Relaxed structures from a DFT study of these cases:
- dichlorobis(cyclopentadienyl)hafnium adsorbed on amorphous Ta2O5 with 4.7 OH per nm²
- the reaction HfCp2Cl2 → Hf(C5H5)2Cl* + Cl* (HfCp2Cl2 = dichlorobis(cyclopentadienyl)hafnium) on amorphous Ta2O5 with 4.7 OH per nm²
- the reaction O-H* + HfCp2Cl2 → O-Hf(C5H5)2Cl* + HCl (HfCp2Cl2 = dichlorobis(cyclopentadienyl)hafnium) on amorphous Ta2O5 with 4.7 OH per nm²
- the reaction HfCp2Cl2 → HfC10H10Cl* + Cl* (HfCp2Cl2 = dichlorobis(cyclopentadienyl)hafnium) on amorphous Ta2O5 with 4.7 OH per nm²
- the reaction O-H* + HfCp2Cl2 → O-Hf(C5H5)Cl2* + CpH (HfCp2Cl2 = dichlorobis(cyclopentadienyl)hafnium) on amorphous Ta2O5 with 4.7 OH per nm²

They can include metastable forms and reference structures, such as a clean host or a free molecule. Learned potentials proposed many of the starting structures, and made any amorphous part.

A slab (C10Cl2H22HfO66Ta24), relaxed in r2SCAN+rVV10 with the first 49 atoms held:
125
Lattice="11.1278 0 0 -0.443 11.4116 0 0 0 32.5" pbc="T T F"
H 3.724 9.519 6
H 2.882 7.387 6.176
O 2.842 9.295 6.318
O 2.924 6.495 6.567
H 0.595 9.244 6.573
H 1.854 0.684 7.546
O 0.745 9.534 7.479
H 6.773 5.905 7.679
O 9.882 7.999 7.74
O 7.698 6.181 7.752
O 4.599 10.292 7.785
O 2.536 0.328 8.125
O 4.84 5.154 8.054
Ta 2.679 9.712 8.248
Ta 3.183 6.081 8.387
O 7.596 0.341 8.471
O 9.711 10.951 8.577
H 5.228 4.592 8.747
O 1.61 5.16 8.701
O 10.525 2.332 8.774
O 10.202 5.142 8.752
Ta 9.133 6.652 8.841
O 3.209 7.957 8.753
Ta 5.841 0.005 9.033
O 1.934 2.64 8.963
Ta 10.502 9.309 9.037
O 4.866 1.625 9.154
Ta 9.224 1.087 9.33
Ta 0.372 3.85 9.551
O 7.918 2.576 9.663
O 1.227 9.526 9.707
Ta 3.028 1.444 9.814
O 8.508 8.423 9.819
O 3.427 10.754 9.916
O -0.254 7.551 10.128
O 3.652 5.792 10.381
O 8.093 5.994 10.474
O 5.946 4.169 10.618
O 5.814 10.594 10.649
Ta 7.89 4.029 10.814
O 9.86 3.814 10.904
O 9.649 0.663 11.041
O 5.704 8.032 10.97
O 10.435 9.963 11.014
O 1.763 1.004 11.234
O 3.557 2.826 11.165
O 1.224 3.877 11.188
Ta 7.494 7.897 11.373
O 2.809 8.551 11.393
Ta 0.818 8.418 11.55
Ta 4.326 4.611 11.554
Ta 4.373 9.53 11.609
Ta -0.21 11.4 12.216
O 1.251 6.745 12.405
O 7.73 9.401 12.465
O 3.764 11.216 12.52
O -0.057 2.026 12.554
O 8.005 3.516 12.589
Ta 1.946 2.712 12.71
O 0.998 9.984 12.714
O 10.253 8.094 12.755
O 2.918 4.602 12.95
O 5.383 5.491 12.903
Ta 10.041 3.592 12.969
O 9.97 5.439 12.973
O 7.712 6.831 13.001
O 4.855 9.025 13.341
O 1.617 0.875 13.741
O 3.552 2.302 13.701
O 9.7 11.1 13.699
O 0.774 3.919 13.814
Ta 1.729 5.819 14.031
Ta 3.458 0.381 14.093
Ta 9.67 6.994 14.094
O 3.019 7.208 14.234
Ta 8.207 10.129 14.176
O 6.675 11.237 14.237
Ta 6.495 5.965 14.334
O 9.408 3.199 14.755
O 2.885 10.05 14.94
O 0.167 6.593 14.962
O 8.687 8.466 14.971
O 8.344 5.679 15.138
Ta 4.009 8.532 15.107
O 5.658 7.27 15.245
O 6.262 4.363 15.366
O 4.803 0.797 15.478
O 2.446 5.12 15.731
H 3.287 4.655 15.779
Ta 8.027 3.78 15.886
Ta 6.518 0.317 16.039
O 7.362 2.023 16.099
H 10.096 1.19 16.185
O 5.33 9.747 16.211
O 8.012 10.766 16.154
C 0.011 1.155 16.455
H -0.024 10.369 16.536
H 0.59 3.303 16.587
C 0.329 11.385 16.642
C 0.855 2.261 16.665
O 3.387 7.889 16.814
H 2.998 7.004 16.873
C 2.09 0.351 16.976
C 2.138 1.774 17.016
H 5.627 9.315 17.019
H 8.442 10.457 16.963
H 3.01 2.372 17.235
H 2.464 11.091 17.182
O 8.552 4.163 17.624
O 6.473 0.198 17.962
H 9.261 3.85 18.219
H 7.213 0.35 18.559
Hf 0.679 1.042 18.868
Cl 9.284 11.187 19.065
H 3.798 0.897 19.302
H 2.056 9.96 19.42
Cl 10.865 3.198 19.479
C 2.915 0.693 19.89
C 1.786 10.861 19.951
C 2.24 1.602 20.73
H 2.493 2.641 20.875
C 0.713 11.005 20.862
H -0.006 10.241 21.112
C 1.146 0.923 21.327
H 0.419 1.359 21.993

A slab (C10Cl2H22HfO66Ta24), relaxed in r2SCAN+rVV10 with the first 49 atoms held:
125
Lattice="11.1278 0 0 -0.443 11.4116 0 0 0 32.5" pbc="T T F"
H 3.724 9.519 6
H 2.882 7.387 6.176
O 2.842 9.295 6.318
O 2.924 6.495 6.567
H 0.595 9.244 6.573
H 1.854 0.684 7.546
O 0.745 9.534 7.479
H 6.773 5.905 7.679
O 9.882 7.999 7.74
O 7.698 6.181 7.752
O 4.599 10.292 7.785
O 2.536 0.328 8.125
O 4.84 5.154 8.054
Ta 2.679 9.712 8.248
Ta 3.183 6.081 8.387
O 7.596 0.341 8.471
O 9.711 10.951 8.577
H 5.228 4.592 8.747
O 1.61 5.16 8.701
O 10.525 2.332 8.774
O 10.202 5.142 8.752
Ta 9.133 6.652 8.841
O 3.209 7.957 8.753
Ta 5.841 0.005 9.033
O 1.934 2.64 8.963
Ta 10.502 9.309 9.037
O 4.866 1.625 9.154
Ta 9.224 1.087 9.33
Ta 0.372 3.85 9.551
O 7.918 2.576 9.663
O 1.227 9.526 9.707
Ta 3.028 1.444 9.814
O 8.508 8.423 9.819
O 3.427 10.754 9.916
O -0.254 7.551 10.128
O 3.652 5.792 10.381
O 8.093 5.994 10.474
O 5.946 4.169 10.618
O 5.814 10.594 10.649
Ta 7.89 4.029 10.814
O 9.86 3.814 10.904
O 9.649 0.663 11.041
O 5.704 8.032 10.97
O 10.435 9.963 11.014
O 1.763 1.004 11.234
O 3.557 2.826 11.165
O 1.224 3.877 11.188
Ta 7.494 7.897 11.373
O 2.809 8.551 11.393
Ta 0.809 8.418 11.548
Ta 4.327 4.609 11.555
Ta 4.37 9.525 11.614
Ta -0.193 11.401 12.209
O 1.217 6.754 12.395
O 7.71 9.417 12.447
O 3.752 11.214 12.527
O -0.044 2.031 12.565
O 8.019 3.505 12.586
Ta 1.95 2.727 12.717
O 10.196 8.106 12.708
O 0.99 9.977 12.73
O 2.911 4.616 12.94
O 5.38 5.459 12.929
Ta 10.049 3.603 12.959
O 9.963 5.441 12.969
O 7.675 6.829 13.006
O 4.817 9.025 13.35
O 3.59 2.32 13.661
O 9.73 11.111 13.706
O 1.643 0.886 13.756
O 0.791 3.931 13.84
Ta 1.757 5.852 14.03
Ta 3.501 0.43 14.101
Ta 9.662 7.013 14.077
Ta 8.228 10.137 14.136
O 3.022 7.231 14.216
O 6.759 11.311 14.22
Ta 6.48 5.958 14.359
O 9.414 3.203 14.755
O 0.158 6.664 14.919
O 8.674 8.471 14.96
O 2.893 10.123 15.048
O 8.355 5.698 15.146
Ta 3.983 8.576 15.146
O 5.642 7.275 15.262
O 4.917 0.814 15.414
O 6.318 4.351 15.402
O 2.411 5.286 15.784
H 10.659 1.56 15.933
Ta 8.089 3.816 15.917
H 0.666 10.807 15.916
Ta 6.598 0.362 16.039
O 5.404 9.723 16.146
O 7.441 2.04 16.218
H 2.244 4.437 16.211
O 7.956 10.645 16.15
H 6.099 9.123 16.442
C 10.732 0.832 16.727
Cl 2.508 2.15 16.698
C -0.002 11.098 16.712
H 3.001 6.922 16.779
O 3.322 7.844 16.785
H 8.416 10.258 16.901
O 8.699 4.208 17.64
C 10.019 0.835 17.942
C -0.185 10.404 17.925
O 6.437 0.193 17.962
H 9.524 4.011 18.116
H 0.321 9.493 18.206
H 9.283 1.559 18.252
H 5.647 10.826 18.402
Hf 1.272 1.187 18.527
H 4.435 1.334 18.727
H 2.91 10.29 18.707
C 9.993 11.126 18.703
Cl 0.266 3.276 19.276
C 2.618 11.112 19.348
C 3.635 0.997 19.366
H 9.633 10.859 19.686
C 2.942 1.771 20.314
C 1.594 11.081 20.332
H 3.108 2.816 20.524
H 0.979 10.231 20.58
C 1.95 0.951 20.914
H 1.244 1.262 21.669

A slab (C10Cl2H22HfO66Ta24), relaxed in r2SCAN+rVV10 with the first 49 atoms held:
125
Lattice="11.1278 0 0 -0.443 11.4116 0 0 0 32.5" pbc="T T F"
H 3.724 9.519 6
H 2.882 7.387 6.176
O 2.842 9.295 6.318
O 2.924 6.495 6.567
H 0.595 9.244 6.573
H 1.854 0.684 7.546
O 0.745 9.534 7.479
H 6.773 5.905 7.679
O 9.882 7.999 7.74
O 7.698 6.181 7.752
O 4.599 10.292 7.785
O 2.536 0.328 8.125
O 4.84 5.154 8.054
Ta 2.679 9.712 8.248
Ta 3.183 6.081 8.387
O 7.596 0.341 8.471
O 9.711 10.951 8.577
H 5.228 4.592 8.747
O 1.61 5.16 8.701
O 10.525 2.332 8.774
O 10.202 5.142 8.752
Ta 9.133 6.652 8.841
O 3.209 7.957 8.753
Ta 5.841 0.005 9.033
O 1.934 2.64 8.963
Ta 10.502 9.309 9.037
O 4.866 1.625 9.154
Ta 9.224 1.087 9.33
Ta 0.372 3.85 9.551
O 7.918 2.576 9.663
O 1.227 9.526 9.707
Ta 3.028 1.444 9.814
O 8.508 8.423 9.819
O 3.427 10.754 9.916
O -0.254 7.551 10.128
O 3.652 5.792 10.381
O 8.093 5.994 10.474
O 5.946 4.169 10.618
O 5.814 10.594 10.649
Ta 7.89 4.029 10.814
O 9.86 3.814 10.904
O 9.649 0.663 11.041
O 5.704 8.032 10.97
O 10.435 9.963 11.014
O 1.763 1.004 11.234
O 3.557 2.826 11.165
O 1.224 3.877 11.188
Ta 7.494 7.897 11.373
O 2.809 8.551 11.393
Ta 0.809 8.418 11.55
Ta 4.33 4.613 11.552
Ta 4.378 9.514 11.61
Ta -0.197 11.398 12.213
O 1.208 6.758 12.421
O 7.699 9.408 12.474
O 3.771 11.207 12.518
O -0.036 2.022 12.571
O 8 3.491 12.564
Ta 1.952 2.72 12.724
O 10.192 8.096 12.712
O 0.993 9.975 12.726
O 5.37 5.529 12.879
Ta 10.029 3.58 12.964
O 2.919 4.598 12.961
O 9.937 5.42 13.012
O 7.693 6.823 13.003
O 4.843 9.005 13.338
O 3.581 2.294 13.685
O 9.717 11.101 13.697
O 1.647 0.869 13.772
O 0.777 3.922 13.845
Ta 1.763 5.841 14.035
Ta 3.498 0.389 14.09
Ta 9.649 7.016 14.085
O 3.074 7.178 14.195
Ta 8.208 10.161 14.161
Ta 6.497 5.936 14.322
O 6.747 11.349 14.265
O 9.3 3.136 14.694
O 0.147 6.665 14.922
O 8.658 8.489 14.978
O 2.929 10.078 15.02
Ta 4.016 8.534 15.137
O 6.348 4.216 15.156
O 8.336 5.702 15.192
O 5.659 7.214 15.28
O 4.864 0.799 15.474
O 2.329 5.317 15.829
Ta 8.044 3.788 15.929
Ta 6.563 0.365 16.087
O 5.458 9.694 16.111
O 8.026 10.75 16.186
O 7.409 2.047 16.355
H 1.901 4.807 16.53
H 6.132 9.095 16.452
H 3.033 6.87 16.734
H 10.531 3.685 16.805
O 3.35 7.796 16.761
H 8.408 10.268 16.924
O 9.682 3.969 17.173
H 0.261 6.873 17.311
H 8.73 7.121 17.347
O 6.379 0.118 17.991
Cl 7.25 4.778 18.089
C 10.771 6.943 18.195
C 9.372 7.078 18.215
H 5.47 10.788 18.383
Cl 1.062 4.088 18.545
Hf 9.837 4.795 19.137
H 8.052 2.191 19.331
C 0.092 6.864 19.54
C 8.943 7.065 19.571
H 10.684 1.816 19.664
H 1.117 6.741 19.852
H 7.922 7.14 19.913
C 8.694 2.729 20.014
C 10.07 2.527 20.194
C 10.097 6.971 20.384
C 8.298 3.807 20.853
H 7.3 4.208 20.936
C 10.54 3.478 21.14
H 0.434 3.589 21.468
H 10.118 6.977 21.461
C 9.433 4.238 21.571
H 9.449 5.021 22.312

A slab (C10Cl2H22HfO66Ta24), relaxed in r2SCAN+rVV10 with the first 49 atoms held:
125
Lattice="11.1278 0 0 -0.443 11.4116 0 0 0 32.5" pbc="T T F"
H 3.724 9.519 6
H 2.882 7.387 6.176
O 2.842 9.295 6.318
O 2.924 6.495 6.567
H 0.595 9.244 6.573
H 1.854 0.684 7.546
O 0.745 9.534 7.479
H 6.773 5.905 7.679
O 9.882 7.999 7.74
O 7.698 6.181 7.752
O 4.599 10.292 7.785
O 2.536 0.328 8.125
O 4.84 5.154 8.054
Ta 2.679 9.712 8.248
Ta 3.183 6.081 8.387
O 7.596 0.341 8.471
O 9.711 10.951 8.577
H 5.228 4.592 8.747
O 1.61 5.16 8.701
O 10.525 2.332 8.774
O 10.202 5.142 8.752
Ta 9.133 6.652 8.841
O 3.209 7.957 8.753
Ta 5.841 0.005 9.033
O 1.934 2.64 8.963
Ta 10.502 9.309 9.037
O 4.866 1.625 9.154
Ta 9.224 1.087 9.33
Ta 0.372 3.85 9.551
O 7.918 2.576 9.663
O 1.227 9.526 9.707
Ta 3.028 1.444 9.814
O 8.508 8.423 9.819
O 3.427 10.754 9.916
O -0.254 7.551 10.128
O 3.652 5.792 10.381
O 8.093 5.994 10.474
O 5.946 4.169 10.618
O 5.814 10.594 10.649
Ta 7.89 4.029 10.814
O 9.86 3.814 10.904
O 9.649 0.663 11.041
O 5.704 8.032 10.97
O 10.435 9.963 11.014
O 1.763 1.004 11.234
O 3.557 2.826 11.165
O 1.224 3.877 11.188
Ta 7.494 7.897 11.373
O 2.809 8.551 11.393
Ta 4.325 4.603 11.54
Ta 0.828 8.475 11.541
Ta 4.328 9.603 11.63
Ta 0.215 0.008 12.228
O 1.382 6.797 12.517
O 7.716 9.379 12.501
O 11.047 2.042 12.55
O 7.996 3.582 12.612
Ta 1.945 2.677 12.714
O 1.016 9.99 12.691
O 3.693 11.1 12.66
O 10.335 8.057 12.773
O 5.416 5.477 12.854
Ta 10.02 3.594 13.01
O 2.959 4.603 12.991
O 10.027 5.429 12.984
O 7.781 6.817 13.015
O 4.877 8.848 13.286
O 1.591 0.865 13.667
O 9.759 10.986 13.684
O 3.501 2.288 13.786
O 0.802 3.915 13.83
Ta 1.758 5.826 14.024
Ta 9.688 7.005 14.119
O 7.473 0.205 14.16
Ta 8.194 10.138 14.201
Ta 3.386 0.371 14.327
Ta 6.602 5.814 14.26
O 3.025 7.068 14.741
O 9.407 3.152 14.804
O 3.058 9.91 14.927
O 0.193 6.52 14.986
O 8.783 8.459 15.026
Ta 4.245 8.486 15.063
O 6.383 4.13 15.193
O 8.407 5.628 15.175
O 5.07 0.774 15.256
O 5.713 6.986 15.271
H 3.086 3.98 15.427
O 6.184 9.575 15.373
O 2.496 4.648 15.812
Ta 6.725 0.346 15.973
Ta 8.053 3.74 15.98
H 6.499 9.065 16.133
O 8.269 10.902 16.166
H 0.359 2.778 16.327
Cl 2.358 0.725 16.513
O 7.435 2.015 16.496
H 4.69 2.96 16.692
H 10.72 5.335 16.72
H 8.573 10.363 16.901
O 4.453 8.663 17.019
H 5.222 5.56 17.224
C 0.306 3.292 17.275
C -0.11 4.63 17.482
H 3.742 8.254 17.541
C 4.495 3.481 17.619
O 5.741 10.993 17.619
O 8.167 4.387 17.742
H 5.214 10.165 17.662
Hf 2.308 4.621 17.867
C 4.785 4.84 17.901
Cl 2.078 7.02 18.137
H 8.951 4.55 18.278
C 0.738 2.776 18.516
H 1.122 1.782 18.672
H 3.54 1.896 18.831
C 3.869 2.92 18.752
C 0.02 4.919 18.868
C 4.355 5.11 19.218
H -0.187 5.869 19.335
C 0.557 3.781 19.501
C 3.774 3.933 19.743
H 4.415 6.064 19.717
H 0.784 3.688 20.552
H 3.358 3.817 20.733

A slab (C10Cl2H22HfO66Ta24), relaxed in r2SCAN+rVV10 with the first 49 atoms held:
125
Lattice="11.1278 0 0 -0.443 11.4116 0 0 0 32.5" pbc="T T F"
H 3.724 9.519 6
H 2.882 7.387 6.176
O 2.842 9.295 6.318
O 2.924 6.495 6.567
H 0.595 9.244 6.573
H 1.854 0.684 7.546
O 0.745 9.534 7.479
H 6.773 5.905 7.679
O 9.882 7.999 7.74
O 7.698 6.181 7.752
O 4.599 10.292 7.785
O 2.536 0.328 8.125
O 4.84 5.154 8.054
Ta 2.679 9.712 8.248
Ta 3.183 6.081 8.387
O 7.596 0.341 8.471
O 9.711 10.951 8.577
H 5.228 4.592 8.747
O 1.61 5.16 8.701
O 10.525 2.332 8.774
O 10.202 5.142 8.752
Ta 9.133 6.652 8.841
O 3.209 7.957 8.753
Ta 5.841 0.005 9.033
O 1.934 2.64 8.963
Ta 10.502 9.309 9.037
O 4.866 1.625 9.154
Ta 9.224 1.087 9.33
Ta 0.372 3.85 9.551
O 7.918 2.576 9.663
O 1.227 9.526 9.707
Ta 3.028 1.444 9.814
O 8.508 8.423 9.819
O 3.427 10.754 9.916
O -0.254 7.551 10.128
O 3.652 5.792 10.381
O 8.093 5.994 10.474
O 5.946 4.169 10.618
O 5.814 10.594 10.649
Ta 7.89 4.029 10.814
O 9.86 3.814 10.904
O 9.649 0.663 11.041
O 5.704 8.032 10.97
O 10.435 9.963 11.014
O 1.763 1.004 11.234
O 3.557 2.826 11.165
O 1.224 3.877 11.188
Ta 7.494 7.897 11.373
O 2.809 8.551 11.393
Ta 4.327 4.606 11.545
Ta 0.821 8.432 11.539
Ta 4.37 9.536 11.622
Ta -0.197 11.407 12.21
O 1.23 6.729 12.356
O 7.745 9.402 12.461
O -0.062 2.031 12.557
O 7.996 3.521 12.588
O 3.733 11.205 12.569
Ta 1.94 2.709 12.721
O 1.006 9.984 12.711
O 10.259 8.101 12.77
O 2.923 4.598 12.947
O 5.386 5.48 12.894
Ta 10.026 3.587 12.988
O 9.965 5.435 12.988
O 7.718 6.829 13.002
O 4.864 9.006 13.329
O 1.613 0.874 13.732
O 9.746 11.102 13.711
O 3.531 2.312 13.753
O 0.778 3.921 13.823
Ta 1.747 5.85 13.974
Ta 9.682 6.994 14.105
Ta 3.452 0.386 14.151
O 3.024 7.234 14.153
Ta 8.254 10.128 14.159
O 6.785 11.293 14.237
Ta 6.517 5.935 14.312
O 9.375 3.194 14.759
O 0.191 6.595 14.95
O 8.679 8.454 14.986
O 2.933 10.049 15.006
Ta 4.018 8.52 15.114
O 8.346 5.675 15.155
O 5.669 7.218 15.239
O 6.289 4.282 15.301
O 4.926 0.789 15.415
H 3.226 4.541 15.652
O 2.495 5.168 15.703
Ta 8.013 3.788 15.931
Ta 6.598 0.321 16.052
O 5.478 9.665 16.091
O 8.078 10.733 16.176
O 7.41 2.012 16.269
H 10.671 1.563 16.446
H 6.139 9.052 16.434
H 0.666 4.008 16.47
H 3.072 6.826 16.694
O 3.394 7.743 16.743
Cl 2.217 0.631 16.925
H 8.441 10.231 16.909
H 4.253 2.952 17.089
C 10.727 2.22 17.3
C 0.197 3.509 17.308
O 8.278 4.351 17.692
O 6.395 0.067 17.958
H 2.768 4.975 18.033
C 3.917 3.082 18.109
H 8.966 4.108 18.328
H 5.542 10.689 18.32
C 10.287 1.927 18.602
C 0.085 4.027 18.623
C 3.135 4.143 18.611
Hf 1.688 2.14 18.734
H 9.824 1.01 18.93
H 0.42 4.999 18.948
H 4.722 1.257 19.086
C 4.161 2.174 19.171
C 10.589 3.043 19.431
C 2.889 3.889 19.988
C 3.546 2.686 20.331
Cl 1.325 0.487 20.427
H 10.391 3.114 20.49
H 2.326 4.519 20.659
H 3.53 2.211 21.299

A slab (C10Cl2H22HfO66Ta24), relaxed in r2SCAN+rVV10 with the first 49 atoms held:
125
Lattice="11.1278 0 0 -0.443 11.4116 0 0 0 32.5" pbc="T T F"
H 3.724 9.519 6
H 2.882 7.387 6.176
O 2.842 9.295 6.318
O 2.924 6.495 6.567
H 0.595 9.244 6.573
H 1.854 0.684 7.546
O 0.745 9.534 7.479
H 6.773 5.905 7.679
O 9.882 7.999 7.74
O 7.698 6.181 7.752
O 4.599 10.292 7.785
O 2.536 0.328 8.125
O 4.84 5.154 8.054
Ta 2.679 9.712 8.248
Ta 3.183 6.081 8.387
O 7.596 0.341 8.471
O 9.711 10.951 8.577
H 5.228 4.592 8.747
O 1.61 5.16 8.701
O 10.525 2.332 8.774
O 10.202 5.142 8.752
Ta 9.133 6.652 8.841
O 3.209 7.957 8.753
Ta 5.841 0.005 9.033
O 1.934 2.64 8.963
Ta 10.502 9.309 9.037
O 4.866 1.625 9.154
Ta 9.224 1.087 9.33
Ta 0.372 3.85 9.551
O 7.918 2.576 9.663
O 1.227 9.526 9.707
Ta 3.028 1.444 9.814
O 8.508 8.423 9.819
O 3.427 10.754 9.916
O -0.254 7.551 10.128
O 3.652 5.792 10.381
O 8.093 5.994 10.474
O 5.946 4.169 10.618
O 5.814 10.594 10.649
Ta 7.89 4.029 10.814
O 9.86 3.814 10.904
O 9.649 0.663 11.041
O 5.704 8.032 10.97
O 10.435 9.963 11.014
O 1.763 1.004 11.234
O 3.557 2.826 11.165
O 1.224 3.877 11.188
Ta 7.494 7.897 11.373
O 2.809 8.551 11.393
Ta 4.329 4.613 11.556
Ta 0.806 8.429 11.552
Ta 4.374 9.522 11.611
Ta -0.214 11.407 12.217
O 1.231 6.779 12.453
O 7.709 9.409 12.462
O 3.75 11.198 12.526
O -0.052 2.033 12.557
O 8.01 3.512 12.588
Ta 1.952 2.707 12.709
O 10.204 8.102 12.712
O 0.988 9.982 12.721
O 5.384 5.49 12.902
Ta 10.043 3.603 12.966
O 2.931 4.589 12.97
O 9.967 5.441 12.962
O 7.694 6.827 12.995
O 4.856 9.018 13.343
O 1.607 0.861 13.736
O 3.552 2.271 13.686
O 9.699 11.106 13.699
O 0.787 3.934 13.816
Ta 1.763 5.83 14.038
Ta 3.443 0.355 14.099
Ta 9.661 7.008 14.078
O 3.133 7.106 14.228
Ta 8.207 10.129 14.162
O 6.702 11.268 14.24
Ta 6.496 5.958 14.339
O 9.415 3.201 14.759
O 0.15 6.652 14.923
O 8.682 8.474 14.973
O 2.889 10.017 14.95
O 8.349 5.675 15.127
Ta 4.035 8.513 15.122
O 5.71 7.289 15.262
O 6.281 4.345 15.358
O 4.812 0.777 15.461
Ta 8.034 3.78 15.89
O 2.229 5.297 15.886
Ta 6.521 0.322 16.042
H 0.516 3.16 15.999
O 7.37 2.015 16.137
O 5.321 9.747 16.23
O 8.002 10.727 16.17
H 10.125 0.989 16.26
C 0.851 2.196 16.336
C 0.054 1.051 16.459
H 1.578 5.073 16.56
C 2.179 1.865 16.715
H 3.025 2.539 16.714
H 3.019 6.906 16.77
O 3.379 7.813 16.777
H 8.322 10.224 16.923
C 0.432 11.4 16.917
C 2.194 0.482 17.044
H 5.653 9.306 17.019
H 0.123 10.381 17.105
H 2.611 11.324 17.359
O 8.537 4.191 17.633
O 6.47 0.177 17.972
H 9.395 4.13 18.093
H 7.166 0.552 18.524
Hf 0.829 1.646 18.76
Cl 0.351 4.054 18.783
Cl 9.702 0.907 19.241
H 3.924 1.343 19.245
H 1.999 10.573 19.771
C 3.031 1.315 19.853
C 2.246 0.161 20.128
C 2.44 2.408 20.518
H 2.779 3.431 20.48
C 1.189 0.55 20.982
C 1.291 1.94 21.205
H -0.036 11.318 21.352
H 0.602 2.545 21.773

A slab (H12O66Ta24), relaxed in r2SCAN+rVV10 with the first 49 atoms held:
102
Lattice="11.1278 0 0 -0.443 11.4116 0 0 0 32.5" pbc="T T F"
H 3.724 9.519 6
H 2.882 7.387 6.176
O 2.842 9.295 6.318
O 2.924 6.495 6.567
H 0.595 9.244 6.573
H 1.854 0.684 7.546
O 0.745 9.534 7.479
H 6.773 5.905 7.679
O 9.882 7.999 7.74
O 7.698 6.181 7.752
O 4.599 10.292 7.785
O 2.536 0.328 8.125
O 4.84 5.154 8.054
Ta 2.679 9.712 8.248
Ta 3.183 6.081 8.387
O 7.596 0.341 8.471
O 9.711 10.951 8.577
H 5.228 4.592 8.747
O 1.61 5.16 8.701
O 10.525 2.332 8.774
O 10.202 5.142 8.752
Ta 9.133 6.652 8.841
O 3.209 7.957 8.753
Ta 5.841 0.005 9.033
O 1.934 2.64 8.963
Ta 10.502 9.309 9.037
O 4.866 1.625 9.154
Ta 9.224 1.087 9.33
Ta 0.372 3.85 9.551
O 7.918 2.576 9.663
O 1.227 9.526 9.707
Ta 3.028 1.444 9.814
O 8.508 8.423 9.819
O 3.427 10.754 9.916
O -0.254 7.551 10.128
O 3.652 5.792 10.381
O 8.093 5.994 10.474
O 5.946 4.169 10.618
O 5.814 10.594 10.649
Ta 7.89 4.029 10.814
O 9.86 3.814 10.904
O 9.649 0.663 11.041
O 5.704 8.032 10.97
O 10.435 9.963 11.014
O 1.763 1.004 11.234
O 3.557 2.826 11.165
O 1.224 3.877 11.188
Ta 7.494 7.897 11.373
O 2.809 8.551 11.393
Ta 4.323 4.61 11.551
Ta 0.817 8.409 11.551
Ta 4.372 9.529 11.608
Ta -0.198 11.397 12.213
O 1.24 6.73 12.386
O 7.718 9.398 12.474
O 3.772 11.23 12.502
O -0.053 2.023 12.559
O 7.998 3.504 12.582
Ta 1.938 2.725 12.715
O 1.005 9.98 12.712
O 10.246 8.091 12.753
O 2.91 4.62 12.94
O 5.378 5.509 12.886
Ta 10.033 3.583 12.974
O 9.941 5.429 12.989
O 7.709 6.829 13.007
O 4.841 9.046 13.353
O 3.548 2.33 13.71
O 9.717 11.096 13.695
O 1.633 0.88 13.755
O 0.766 3.928 13.814
Ta 1.737 5.838 14.037
Ta 3.485 0.401 14.078
Ta 9.66 6.996 14.094
Ta 8.221 10.142 14.174
O 6.715 11.296 14.242
Ta 6.487 5.961 14.322
O 2.926 7.308 14.259
O 9.372 3.168 14.743
O 0.154 6.586 14.958
O 8.68 8.473 14.974
O 2.885 10.119 15.005
Ta 3.993 8.576 15.125
O 8.328 5.683 15.174
O 5.617 7.253 15.215
O 6.271 4.301 15.28
O 4.842 0.839 15.443
O 2.519 5.134 15.681
H 3.124 4.392 15.769
Ta 8.005 3.762 15.88
Ta 6.53 0.325 16.045
O 5.368 9.769 16.206
O 8.04 10.763 16.159
O 7.351 2.036 16.294
O 3.47 7.892 16.835
H 3.16 6.979 16.917
H 8.332 10.225 16.898
H 5.471 9.442 17.108
O 8.557 4.231 17.623
H 8.985 5.053 17.874
O 6.449 0.064 17.971
H 6.859 0.687 18.575
